Relaxed point defects in GaAl6Sb7 (P63)

Each is one defect in a periodic cell, named by the atoms that it adds and removes. Nearby atoms may have rearranged, and its site needn't be the most stable one. Unless it was free, the lattice is the bulk crystal's, which may come from another functional.

One interstitial H atom (Al24Ga4HSb28, charge +1), loosely relaxed in r2SCAN+rVV10:
57
Lattice="11.4657 0 0 5.7328 9.9296 0 0 0 14.2998" pbc="T T T"
Al 4.883 0.969 0.006
Al 8.161 3.805 0.005
Al 7.343 8.063 0.011
Al 14.708 9.469 0.008
Sb 11.201 6.929 2.559
Sb 4.885 1.025 2.68
Sb 12.246 2.327 2.671
Sb 8.188 3.779 2.68
Sb 4.15 5.231 2.669
Sb 7.335 8.065 2.684
Sb 14.731 9.474 2.678
H 12.326 5.758 3.199
Al 2.461 0.47 3.611
Al 9.809 1.891 3.63
Ga 5.758 3.343 3.607
Al 8.894 6.137 3.643
Al 4.893 7.596 3.626
Al 12.293 9.123 3.632
Al 13.36 4.446 3.739
Sb 2.441 0.481 6.271
Sb 9.812 1.889 6.285
Sb 5.725 3.307 6.256
Sb 13.099 4.725 6.345
Sb 9.001 6.148 6.292
Sb 4.905 7.56 6.28
Sb 12.272 8.984 6.283
Al 4.886 0.96 7.172
Al 12.254 2.358 7.204
Al 8.163 3.784 7.179
Al 4.098 5.204 7.202
Ga 11.437 6.643 7.158
Al 7.352 8.057 7.178
Al 14.726 9.458 7.181
Sb 4.91 0.98 9.837
Sb 8.168 3.786 9.843
Sb 11.466 6.64 9.816
Sb 7.373 8.064 9.84
Sb 14.749 9.465 9.842
Sb 12.275 2.383 9.865
Sb 4.11 5.208 9.865
Al 2.467 0.491 10.743
Al 9.821 1.9 10.747
Ga 5.737 3.316 10.746
Al 13.111 4.75 10.741
Al 9.008 6.155 10.708
Al 4.928 7.576 10.746
Al 12.29 9.009 10.708
Sb 2.438 0.488 13.412
Sb 9.799 1.9 13.417
Sb 5.716 3.315 13.399
Sb 13.079 4.745 13.43
Sb 8.978 6.163 13.383
Sb 4.897 7.576 13.415
Sb 12.266 9.01 13.38
Ga 11.426 6.658 14.198
Al 12.249 2.38 14.298
Al 4.072 5.215 14.296

One interstitial H atom (Al24Ga4HSb28, charge -1), loosely relaxed in r2SCAN+rVV10:
57
Lattice="11.4657 0 0 5.7328 9.9296 0 0 0 14.2998" pbc="T T T"
Al 4.879 0.953 0.077
Al 8.18 3.778 0.086
Sb 12.341 2.576 2.487
Sb 11.453 6.663 2.65
Sb 7.377 7.959 2.625
Sb 14.703 9.381 2.608
Sb 4.654 0.918 2.74
Sb 8.325 3.545 2.747
Sb 4.162 5.146 2.651
Ga 5.794 3.2 3.478
Al 13.164 4.833 3.544
Al 8.999 6.017 3.508
Al 4.923 7.519 3.506
Al 12.208 9.07 3.515
Al 1.916 0.458 3.694
Al 10.276 1.487 3.692
H 11.595 0.329 4.206
Sb 5.732 3.314 6.165
Sb 13.096 4.742 6.222
Sb 9.016 6.173 6.196
Sb 4.923 7.573 6.191
Sb 12.294 8.985 6.203
Sb 2.466 0.512 6.293
Sb 9.83 1.906 6.279
Al 4.939 0.975 7.121
Al 8.158 3.824 7.1
Al 4.098 5.21 7.098
Ga 11.452 6.643 7.1
Al 7.364 8.066 7.123
Al 14.74 9.458 7.13
Al 12.271 2.391 7.181
Sb 4.929 0.971 9.797
Sb 12.289 2.394 9.84
Sb 8.167 3.783 9.783
Sb 4.128 5.192 9.779
Sb 11.459 6.638 9.766
Sb 7.39 8.036 9.798
Sb 14.744 9.443 9.802
Al 2.479 0.478 10.697
Al 9.818 1.892 10.692
Ga 5.746 3.306 10.745
Al 13.134 4.773 10.678
Al 9.024 6.127 10.713
Al 4.936 7.553 10.696
Al 12.283 8.991 10.71
Sb 13.104 4.78 13.336
Sb 2.461 0.475 13.36
Sb 9.789 1.892 13.353
Sb 5.738 3.292 13.41
Sb 9.013 6.123 13.392
Sb 4.917 7.552 13.36
Sb 12.251 8.989 13.384
Al 12.263 2.404 14.159
Al 4.082 5.2 14.288
Ga 11.449 6.636 14.292
Al 7.364 8.043 14.267
Al 14.721 9.448 14.251

One interstitial H atom (Al24Ga4HSb28, atomic moments summing to 0.5 μB), loosely relaxed in r2SCAN+rVV10:
57
Lattice="11.4657 0 0 5.7328 9.9296 0 0 0 14.2998" pbc="T T T"
Al 4.894 0.949 0.062
Al 8.196 3.773 0.077
Sb 12.333 2.588 2.482
Sb 4.162 5.153 2.637
Sb 11.444 6.655 2.638
Sb 7.375 7.953 2.609
Sb 14.68 9.376 2.601
Sb 4.656 0.933 2.723
Sb 8.317 3.529 2.738
Ga 5.764 3.224 3.516
Al 8.98 6.009 3.52
Al 4.902 7.533 3.521
Al 12.178 9.059 3.534
Al 13.152 4.844 3.563
Al 1.847 0.447 3.717
Al 10.256 1.477 3.707
H 11.575 0.308 4.209
Sb 5.735 3.32 6.18
Sb 13.103 4.745 6.228
Sb 9.024 6.175 6.197
Sb 4.931 7.58 6.192
Sb 12.3 8.984 6.21
Sb 2.474 0.512 6.289
Sb 9.835 1.909 6.284
Al 4.952 0.971 7.128
Al 8.174 3.828 7.109
Al 4.108 5.218 7.108
Ga 11.465 6.641 7.108
Al 7.378 8.062 7.13
Al 14.752 9.46 7.139
Al 12.285 2.391 7.188
Sb 4.925 0.974 9.797
Sb 12.287 2.395 9.842
Sb 8.163 3.779 9.785
Sb 4.126 5.195 9.781
Sb 11.456 6.638 9.766
Sb 7.388 8.035 9.798
Sb 14.737 9.443 9.805
Al 2.472 0.478 10.688
Al 9.813 1.891 10.689
Ga 5.74 3.309 10.738
Al 13.129 4.776 10.672
Al 9.019 6.126 10.707
Al 4.931 7.558 10.691
Al 12.274 8.992 10.706
Sb 2.472 0.472 13.349
Sb 13.117 4.782 13.329
Sb 9.804 1.891 13.351
Sb 5.747 3.292 13.4
Sb 9.025 6.119 13.383
Sb 4.926 7.557 13.353
Sb 12.259 8.985 13.379
Al 12.287 2.404 14.149
Al 14.734 9.447 14.246
Al 4.1 5.202 14.275
Ga 11.464 6.63 14.285
Al 7.381 8.038 14.253
